Relaxed surfaces of Ca2Fe10O17 (P321)

Miller indices refer to the conventional cell with roughly a = 5.9 Å, c = 10.7 Å. A slab's termination, or an adsorbate's site, needn't be the most stable one. Unless it was free, the lattice is the bulk crystal's, which may come from another functional.

A (0001) slab (2 Ca, 10 Fe and 17 O atoms), relaxed in r2SCAN+U with the first 9 atoms held:
29
Lattice="5.82 0 0 -2.91 5.0471 0 0 0 24.2997" pbc="T T F"
Fe 2.994 0.011 11.049
Fe 1.395 2.449 11.046
Fe 4.305 2.621 11.053
O 2.898 1.695 12.129
O -0.088 1.73 12.209
O 1.459 4.126 12.191
O -1.397 4.272 12.208
Fe 5.802 0.015 13.138
Ca 0.003 3.383 13.878
O 0.418 1.663 7.748
O -1.71 3.859 7.746
O 1.252 4.612 7.75
Fe -0.012 3.376 8.058
Ca 2.901 1.693 8.17
Fe 5.807 0.012 8.902
O 1.534 0.806 9.944
O 4.349 0.955 9.949
O 2.815 3.318 9.944
O -0.013 3.376 10.019
Fe 2.904 1.718 13.964
O 4.084 0.346 14.615
O 3.492 3.393 14.598
O 1.162 1.386 14.661
Fe 3.938 0.115 16.503
Fe 1.008 1.687 16.51
Fe 3.727 3.54 16.474
O 0.147 3.423 16.56
O 2.869 1.611 16.978
O -0.063 0.189 17.083

A (10-14) slab (10 Ca, 50 Fe and 85 O atoms, net moment 2 μB), relaxed in r2SCAN+U with the first 52 atoms held:
145
Lattice="5.8259 0 0 0.0333 22.9682 0 0 0 26.9605" pbc="T T F"
Fe 2.002 13.728 11.444
O 1.807 17.938 11.375
Ca 2.932 8.084 11.486
O 0.084 4.312 11.638
O 2.916 4.304 11.552
Fe 5.83 6.268 11.632
O 4.387 22.434 11.637
O 1.417 22.552 11.572
O 5.226 8.381 12.077
Fe 5.726 0.832 12.209
O 2.926 12.322 12.21
Fe 4.81 12.305 12.219
O 5.229 16.18 12.331
O 1.384 2.067 12.84
O 4.362 2.201 12.788
Fe 5.845 18.379 12.785
O 0.114 20.333 12.8
Ca 2.937 16.532 12.948
O 2.939 20.334 12.871
Fe 1.998 10.881 12.994
O 1.797 6.676 13.062
Fe 2.928 5.197 13.219
O 5.834 10.929 13.252
O 1.807 14.462 13.322
Fe 1.535 21.665 13.379
Fe 4.445 21.516 13.456
O 4.686 5.729 13.576
O 2.958 9.234 13.606
Fe 0.025 14.987 13.628
O 4.714 13.51 13.785
Ca 0.013 3.656 13.896
Fe 4.91 9.3 13.855
Fe 2.911 1.84 14.042
O 1.468 18.005 14.048
O 4.324 18.124 13.982
O 5.856 22.843 13.962
O 3.025 22.852 14.048
O 2.308 3.952 14.488
Fe 1.891 7.876 14.63
O 5.833 7.893 14.62
Fe 2.84 19.372 14.619
O 2.31 11.751 14.741
Fe 2.926 13.951 15.196
O 3.021 15.905 15.21
O 1.477 20.741 15.198
O 5.846 15.906 15.281
O 4.325 20.607 15.251
Fe 4.906 6.452 15.404
Ca 0.018 12.104 15.359
O 4.704 2.247 15.472
Fe 0.009 0.768 15.63
O 2.915 6.501 15.663
O 5.448 2.429 7.511
O 5.73 6.136 7.927
O 3.632 11.995 8.035
O 2.899 6.255 8.055
Ca 3.115 2.066 8.21
Fe 5.761 4.191 8.23
O 2.105 15.093 8.332
Fe 3.065 13.644 8.484
O 0.168 19.461 8.498
Fe 1.383 7.356 8.614
Fe 2.005 19.448 8.55
O 1.695 0.232 8.706
Fe 0.046 1.004 8.714
Fe 4.329 7.273 8.672
O 1.044 10.486 8.85
O 3.128 17.89 8.757
Ca 5.739 12.365 8.923
O 4.634 14.342 8.917
O 5.662 8.436 9.019
O 3.006 8.602 9.036
O 4.467 22.857 8.96
O 1.538 3.83 9.134
O 4.232 3.944 9.252
Fe 4.963 18.139 9.253
Fe 2.766 10.776 9.458
Fe 2.028 16.514 9.624
O 0.112 16.597 9.585
Fe 2.822 5.183 9.752
O 2.045 12.784 9.753
O 2.503 20.648 9.906
Ca 5.804 21.12 10.335
Fe 2.934 22.822 10.333
O 4.285 6.442 10.439
O 1.431 6.572 10.364
O 2.973 1.82 10.453
O 5.827 1.834 10.466
Fe 0.086 9.652 10.517
O 4.641 11.06 10.599
Fe 4.953 15.268 10.583
O 2.967 15.334 10.904
Fe 4.404 3.094 11.046
O 4.739 18.855 11.015
Fe 1.505 2.956 11.074
O 1.825 10.065 11.249
O 0.041 13.644 11.269
Fe 2.927 19.397 11.261
O 4.733 10.115 15.822
Fe 1.535 17.114 15.787
Fe 4.462 17.273 15.753
O 1.801 1.256 15.906
O 0.043 4.828 16.001
Fe 2.939 10.62 16.1
O 1.91 9.095 16.18
Fe 1.996 4.852 16.296
Ca 2.973 22.118 16.325
O 1.394 13.702 16.385
O 0.141 18.394 16.401
O 2.957 18.405 16.388
O 4.348 13.59 16.468
Fe 5.813 20.347 16.461
O 5.301 22.454 16.918
Fe 5.745 15.018 17.07
O 2.858 3.441 17.235
Fe 4.81 3.487 17.159
O 5.118 7.403 17.161
O 1.378 16.208 17.564
Fe 1.935 1.906 17.666
Ca 2.873 7.617 17.731
Fe 5.57 9.483 17.717
O 4.493 16.39 17.683
O 0.044 11.514 17.939
O 2.846 11.578 17.858
O 0.047 2.07 18.018
O 1.758 5.766 18.02
O 1.886 20.634 18.005
Fe 3.125 19.219 18.146
Fe 4.368 12.858 18.243
Fe 1.461 12.988 18.164
O 4.845 19.853 18.215
Fe 0.033 6.167 18.353
O 2.985 0.529 18.502
O 4.824 4.743 18.531
Fe 4.938 0.467 18.585
Fe 2.908 15.995 18.605
Ca 0.254 17.982 18.652
O 4.069 9.286 18.829
O 5.796 14.022 18.785
O 1.124 8.86 18.875
O 2.917 14.078 18.931
Fe 2.453 10.101 19.055
Fe 1.664 22.112 19.159
O 2.567 17.782 19.293
O 0.125 22.738 19.897

A (10-14) slab (10 Ca, 50 Fe and 85 O atoms, net moment 2 μB), relaxed in r2SCAN+U with the first 52 atoms held:
145
Lattice="5.8259 0 0 0.0333 22.9682 0 0 0 26.9605" pbc="T T F"
Fe 2.002 13.728 11.444
O 1.807 17.938 11.375
Ca 2.932 8.084 11.486
O 0.084 4.312 11.638
O 2.916 4.304 11.552
Fe 5.83 6.268 11.632
O 4.387 22.434 11.637
O 1.417 22.552 11.572
O 5.226 8.381 12.077
Fe 5.726 0.832 12.209
O 2.926 12.322 12.21
Fe 4.81 12.305 12.219
O 5.229 16.18 12.331
O 1.384 2.067 12.84
O 4.362 2.201 12.788
Fe 5.845 18.379 12.785
O 0.114 20.333 12.8
Ca 2.937 16.532 12.948
O 2.939 20.334 12.871
Fe 1.998 10.881 12.994
O 1.797 6.676 13.062
Fe 2.928 5.197 13.219
O 5.834 10.929 13.252
O 1.807 14.462 13.322
Fe 1.535 21.665 13.379
Fe 4.445 21.516 13.456
O 4.686 5.729 13.576
O 2.958 9.234 13.606
Fe 0.025 14.987 13.628
O 4.714 13.51 13.785
Ca 0.013 3.656 13.896
Fe 4.91 9.3 13.855
Fe 2.911 1.84 14.042
O 1.468 18.005 14.048
O 4.324 18.124 13.982
O 5.856 22.843 13.962
O 3.025 22.852 14.048
O 2.308 3.952 14.488
Fe 1.891 7.876 14.63
O 5.833 7.893 14.62
Fe 2.84 19.372 14.619
O 2.31 11.751 14.741
Fe 2.926 13.951 15.196
O 3.021 15.905 15.21
O 1.477 20.741 15.198
O 5.846 15.906 15.281
O 4.325 20.607 15.251
Fe 4.906 6.452 15.404
Ca 0.018 12.104 15.359
O 4.704 2.247 15.472
Fe 0.009 0.768 15.63
O 2.915 6.501 15.663
O 5.435 2.425 7.511
O 5.728 6.137 7.924
O 3.629 11.999 8.03
O 2.9 6.259 8.053
Ca 3.107 2.088 8.207
Fe 5.759 4.187 8.229
O 2.115 15.104 8.316
Fe 3.067 13.641 8.48
O 0.198 19.421 8.478
Fe 2.011 19.448 8.549
Fe 1.382 7.355 8.613
O 1.712 0.237 8.695
Fe 0.047 0.997 8.715
Fe 4.33 7.273 8.672
O 3.116 17.907 8.739
O 1.044 10.487 8.839
Ca 5.736 12.354 8.928
O 4.637 14.339 8.92
O 5.662 8.436 9.022
O 3.007 8.606 9.034
O 4.489 22.815 8.976
O 1.539 3.832 9.127
O 4.232 3.948 9.254
Fe 4.958 18.127 9.255
Fe 2.76 10.759 9.457
Fe 2.021 16.493 9.613
O 0.105 16.594 9.583
O 2.044 12.795 9.747
Fe 2.821 5.183 9.754
O 2.477 20.614 9.893
Ca 5.799 21.149 10.34
Fe 2.94 22.854 10.334
O 2.977 1.827 10.448
O 4.285 6.444 10.436
O 1.431 6.573 10.361
O 0.004 1.834 10.464
Fe 0.08 9.643 10.528
O 4.641 11.059 10.597
Fe 4.951 15.259 10.59
O 2.964 15.339 10.899
O 4.737 18.866 10.994
Fe 1.504 2.959 11.082
Fe 4.409 3.098 11.054
O 1.824 10.067 11.242
O 0.042 13.644 11.268
Fe 2.925 19.394 11.277
O 4.728 10.147 15.809
Fe 1.533 17.111 15.794
Fe 4.463 17.27 15.762
O 1.797 1.293 15.927
O 0.031 4.831 15.974
Fe 2.923 10.609 16.115
O 1.945 9.061 16.191
Fe 1.976 4.867 16.289
Ca 2.985 22.16 16.326
O 1.393 13.692 16.392
O 0.144 18.395 16.401
O 2.957 18.409 16.388
O 4.344 13.562 16.477
Fe 5.811 20.353 16.465
O 5.113 7.513 17.047
O 5.301 22.492 16.952
Fe 5.741 14.989 17.074
O 2.93 3.529 17.279
Fe 4.862 3.767 17.35
O 1.371 16.196 17.564
Fe 1.953 2.005 17.658
Fe 5.43 9.452 17.691
O 4.493 16.377 17.676
Ca 2.95 7.49 17.757
O 2.827 11.558 17.872
O 1.656 5.762 17.982
O 0.068 11.44 18.007
O 1.919 20.689 18.018
O 0.065 2.257 18.079
Fe 3.124 19.241 18.144
Fe 1.471 12.965 18.179
O 4.857 19.844 18.211
Fe 4.356 12.809 18.258
O 2.989 0.614 18.504
O 4.789 5.209 18.533
Fe 0.133 6.616 18.485
Fe 4.948 0.613 18.559
Fe 2.906 15.987 18.599
Ca 0.246 17.963 18.653
O 3.929 9.271 18.788
O 5.787 13.986 18.777
O 0.942 8.532 18.867
Fe 2.205 9.981 18.938
O 2.92 14.073 18.928
Fe 1.672 22.189 19.14
O 2.566 17.788 19.274
O 0.14 22.849 19.853

A (10-13) slab (8 Ca, 40 Fe and 68 O atoms, net moment 2 μB), relaxed in r2SCAN+U with the first 44 atoms held:
116
Lattice="5.8259 0 0 -2.8855 18.6958 0 0 0 27.7078" pbc="T T F"
O 1.807 16.038 11.676
Fe 1.998 12.444 11.812
O 4.354 0.949 11.939
O 1.384 1.058 11.858
Fe 0.025 16.598 11.911
O 0.008 12.525 12.062
Fe -0.1 2.378 12.329
O -1.112 15.153 12.258
O 1.797 8.283 12.421
O 2.958 10.89 12.631
O 4.362 3.81 12.727
O 1.384 3.684 12.796
Fe 2.928 6.837 12.768
Fe -0.916 10.987 12.869
O -1.14 7.41 13.054
O 2.31 13.533 13.433
O 0.021 17.722 13.432
O 3.021 17.712 13.362
Ca 0.013 5.396 13.639
Fe 2.926 15.772 13.6
Fe 1.502 0.411 13.765
O 0.007 9.691 13.81
Fe 1.891 9.676 13.821
Fe 4.412 0.274 13.86
Fe 2.911 3.614 14.017
Ca 0.018 13.962 13.999
O -0.003 1.655 14.191
O 2.308 5.766 14.187
O 2.991 1.674 14.275
O -1.112 11.957 14.637
Fe -0.92 8.363 14.773
O 1.405 15.673 14.819
Fe 2.932 12.517 14.872
O -1.45 15.564 14.9
O 2.915 8.445 15.023
O 1.795 11.072 15.219
Fe -0.079 16.993 15.29
O 4.704 4.202 15.383
O 0.04 6.809 15.592
Fe 0.009 2.756 15.729
O -1.442 18.425 15.688
Fe 1.991 6.907 15.831
O 1.406 18.299 15.757
O 1.767 3.329 16.015
O 5.261 2.998 7.516
Ca 2.992 3.142 8.166
Fe -0.064 4.571 8.378
O 1.644 5.04 8.697
O 1.778 1.275 8.841
Fe 0.008 1.754 8.88
O 4.155 5.165 8.921
O 3.156 16.29 9.105
Fe -0.899 16.542 9.103
O 4.497 0.626 9.374
Fe 2.769 6.599 9.432
O -0.846 12.484 9.433
O 0.142 15.077 9.571
O 1.393 7.847 9.723
O 4.198 7.714 9.891
Fe 0.054 11.058 9.986
Fe 1.996 15.149 10.008
O 1.807 11.31 10.239
O -0.001 3.201 10.28
O 2.975 3.12 10.415
O -0.548 17.68 10.472
Fe 2.909 1.156 10.589
Ca 2.892 9.398 10.703
O 2.892 13.71 10.657
Fe -1.005 13.756 10.744
Fe 4.356 4.506 10.887
Fe 1.507 4.324 10.968
Fe -0.056 7.694 10.959
Ca 2.879 18.115 10.973
O 0.072 5.71 11.227
O 2.846 5.73 11.231
O -0.667 9.836 11.168
O 0.134 13.623 16.31
O -0.617 9.534 16.398
O 2.923 13.639 16.364
Fe 0.002 11.602 16.489
Ca 2.934 1.268 16.653
Fe -1.373 14.88 16.741
Fe 1.539 15.03 16.716
Fe 4.818 5.714 16.94
O 2.853 5.638 16.969
Ca 2.967 9.82 17.048
Fe 2.893 18.192 17.018
O 5.249 1.66 17.168
O 0.039 16.266 17.152
O 3.05 16.251 17.171
O 1.69 8.061 17.374
Fe 1.927 4.215 17.663
O 1.446 11.546 17.839
O -1.49 11.648 17.765
O 0.036 4.38 17.97
Fe 0.025 8.551 17.979
O -1.022 7.106 18.094
Fe 2.872 12.938 18.248
O 1.835 -0.001 18.461
O 2.974 2.905 18.627
O -1.539 14.263 18.588
Fe 4.929 2.864 18.706
O 1.589 14.415 18.708
Fe 0.185 17.303 18.794
O 1.913 17.928 18.783
Fe 1.623 1.611 19.444
O -0.054 9.802 19.492
O 3.06 9.88 19.515
Ca 3.14 16.112 19.468
Fe -0.019 14.163 19.645
Fe 1.428 11.019 19.692
Fe -1.437 11.072 19.675
O 0.071 2.295 20.088
O 2.998 12.245 20.098
O -0.36 16.028 20.11
O -0.039 12.309 20.227
